Relaxed structures from a DFT study of one Ni atom on free-standing pristine graphene

They can include metastable forms and reference structures, such as a clean host or a free molecule. Learned potentials proposed many of the starting structures, and made any amorphous part.

A slab (C72Ni, net moment 2 μB), relaxed in r2SCAN+rVV10:
73
Lattice="14.7285 0 0 -7.3642 12.7552 0 0 0 14" pbc="T T F"
C 1.239 0.716 6.241
C 8.588 0.709 6.247
C 11.038 0.71 6.25
C 13.487 0.716 6.236
C -0.001 1.432 6.239
C 7.363 1.418 6.248
C 9.813 1.419 6.246
C 7.363 2.835 6.246
C 9.816 2.836 6.242
C 12.268 2.84 6.248
C 8.589 3.544 6.241
C 11.042 3.546 6.242
C -1.23 4.965 6.248
C 6.136 4.96 6.248
C 8.59 4.96 6.239
C 11.044 4.962 6.239
C -2.457 5.671 6.241
C 7.363 5.668 6.242
C 9.817 5.669 6.237
C -2.455 7.087 6.239
C -0.001 7.087 6.246
C 7.363 7.084 6.245
C 9.819 7.084 6.239
C -3.682 7.793 6.24
C -1.228 7.795 6.242
C 1.226 7.795 6.248
C 6.134 7.791 6.25
C 8.591 7.791 6.244
C -3.68 9.209 6.246
C -1.228 9.212 6.244
C 1.225 9.212 6.247
C 8.593 9.206 6.249
C -2.454 9.92 6.247
C -0.001 9.921 6.245
C 2.451 9.92 6.25
C -0.001 11.337 6.248
C 2.449 11.337 6.25
C 7.363 11.324 6.237
C -6.125 12.039 6.239
C 1.224 12.047 6.248
C 6.123 12.04 6.236
C 3.688 0.71 6.261
C 6.138 0.709 6.253
C 2.468 1.426 6.262
C 4.912 1.419 6.259
C 12.258 1.426 6.251
C 2.458 2.84 6.264
C 4.911 2.836 6.258
C -0.001 2.851 6.258
C -1.231 3.55 6.252
C 1.228 3.55 6.261
C 3.684 3.546 6.262
C 6.137 3.544 6.25
C 1.228 4.965 6.257
C 3.682 4.962 6.258
C -0.001 5.672 6.25
C 2.455 5.671 6.256
C 4.909 5.669 6.253
C 2.453 7.087 6.252
C 4.907 7.084 6.252
C 3.68 7.793 6.252
C 3.678 9.209 6.252
C 6.134 9.206 6.252
C -4.906 9.916 6.25
C 4.904 9.916 6.253
C 7.363 9.904 6.252
C -4.896 11.33 6.255
C -2.452 11.337 6.253
C 4.894 11.33 6.253
C -3.677 12.045 6.258
C -1.227 12.047 6.251
C 3.674 12.045 6.252
Ni 14.725 -0.001 7.764

A slab (C72Ni, net moment 2 μB), relaxed in r2SCAN+rVV10:
73
Lattice="14.7285 0 0 -7.3642 12.7552 0 0 0 14" pbc="T T F"
C 13.492 0.681 6.238
C 0.003 1.397 6.24
C 12.252 1.397 6.236
C 0.003 2.829 6.241
C 12.252 2.829 6.237
C -1.237 3.545 6.24
C 1.233 0.687 6.264
C 3.677 0.695 6.275
C 6.128 0.695 6.277
C 8.578 0.694 6.272
C 11.023 0.687 6.261
C 2.452 1.403 6.269
C 4.902 1.404 6.277
C 7.353 1.404 6.275
C 9.803 1.403 6.265
C 2.452 2.823 6.27
C 4.903 2.822 6.277
C 7.353 2.822 6.274
C 9.803 2.823 6.265
C 1.232 3.538 6.266
C 3.677 3.531 6.276
C 6.128 3.531 6.277
C 8.578 3.531 6.271
C 11.022 3.539 6.26
C 3.675 4.949 6.277
C 6.128 4.948 6.278
C 8.58 4.949 6.273
C -1.236 4.964 6.264
C 1.223 4.952 6.271
C 11.033 4.952 6.266
C -2.466 5.663 6.267
C -0.007 5.662 6.27
C 2.448 5.659 6.276
C 4.901 5.657 6.279
C 7.354 5.657 6.276
C 9.807 5.659 6.271
C -2.465 7.077 6.274
C -0.008 7.077 6.276
C 2.447 7.075 6.278
C 4.901 7.073 6.278
C 7.355 7.073 6.277
C 9.809 7.075 6.275
C -3.692 7.784 6.275
C -1.237 7.785 6.276
C 1.219 7.784 6.278
C 3.673 7.782 6.278
C 6.128 7.781 6.277
C 8.582 7.782 6.276
C -3.691 9.2 6.277
C -1.236 9.2 6.278
C 1.218 9.199 6.278
C 3.672 9.197 6.276
C 6.128 9.197 6.275
C 8.584 9.197 6.275
C -4.918 9.906 6.276
C -2.464 9.908 6.278
C -0.01 9.908 6.278
C 2.444 9.906 6.276
C 4.899 9.904 6.273
C 7.356 9.904 6.273
C -4.916 11.322 6.274
C -2.463 11.325 6.278
C -0.01 11.324 6.278
C 2.443 11.322 6.273
C 4.898 11.318 6.267
C 7.357 11.319 6.267
C -6.142 12.029 6.268
C -3.689 12.032 6.276
C -1.237 12.033 6.278
C 1.216 12.032 6.274
C 3.668 12.029 6.266
C 6.127 12.017 6.262
Ni 13.487 2.111 7.764

A slab (C72Ni, net moment 2 μB), relaxed in r2SCAN+rVV10:
73
Lattice="14.7285 0 0 -7.3642 12.7552 0 0 0 14" pbc="T T F"
C 2.449 1.4 6.245
C -0.031 2.832 6.24
C 2.449 2.832 6.235
C 1.209 3.548 6.232
C 1.21 4.967 6.247
C 3.669 4.956 6.248
C 2.439 5.666 6.248
C 1.209 0.684 6.251
C 3.679 0.69 6.269
C 6.123 0.698 6.278
C 8.574 0.698 6.286
C 11.024 0.698 6.288
C 13.469 0.69 6.28
C -0.031 1.4 6.251
C 4.898 1.406 6.268
C 7.348 1.407 6.278
C 9.799 1.407 6.285
C 12.249 1.406 6.281
C 4.898 2.826 6.259
C 7.348 2.825 6.269
C 9.799 2.825 6.275
C 12.249 2.826 6.27
C -1.26 3.542 6.26
C 3.679 3.542 6.251
C 6.123 3.535 6.26
C 8.573 3.534 6.268
C 11.024 3.534 6.269
C -1.25 4.956 6.254
C 6.121 4.952 6.254
C 8.574 4.951 6.26
C 11.026 4.952 6.261
C -2.476 5.662 6.257
C -0.02 5.666 6.25
C 4.894 5.662 6.251
C 7.347 5.66 6.256
C 9.8 5.66 6.26
C -2.474 7.078 6.259
C -0.019 7.081 6.256
C 2.438 7.081 6.256
C 4.893 7.078 6.257
C 7.347 7.076 6.259
C 9.801 7.076 6.26
C -3.701 7.785 6.263
C -1.247 7.787 6.261
C 1.209 7.788 6.261
C 3.665 7.787 6.261
C 6.119 7.785 6.263
C 8.573 7.784 6.263
C -3.699 9.2 6.27
C -1.245 9.203 6.27
C 1.209 9.203 6.272
C 3.664 9.203 6.274
C 6.118 9.2 6.274
C 8.574 9.2 6.271
C -4.927 9.907 6.274
C -2.472 9.909 6.274
C -0.018 9.911 6.276
C 2.436 9.911 6.28
C 4.89 9.909 6.28
C 7.345 9.907 6.277
C -4.925 11.322 6.276
C -2.47 11.325 6.278
C -0.017 11.328 6.283
C 2.436 11.328 6.288
C 4.888 11.325 6.288
C 7.344 11.322 6.281
C -6.155 12.02 6.276
C -3.696 12.032 6.275
C -1.243 12.036 6.281
C 1.209 12.036 6.288
C 3.662 12.036 6.291
C 6.114 12.032 6.285
Ni 1.211 2.127 7.768
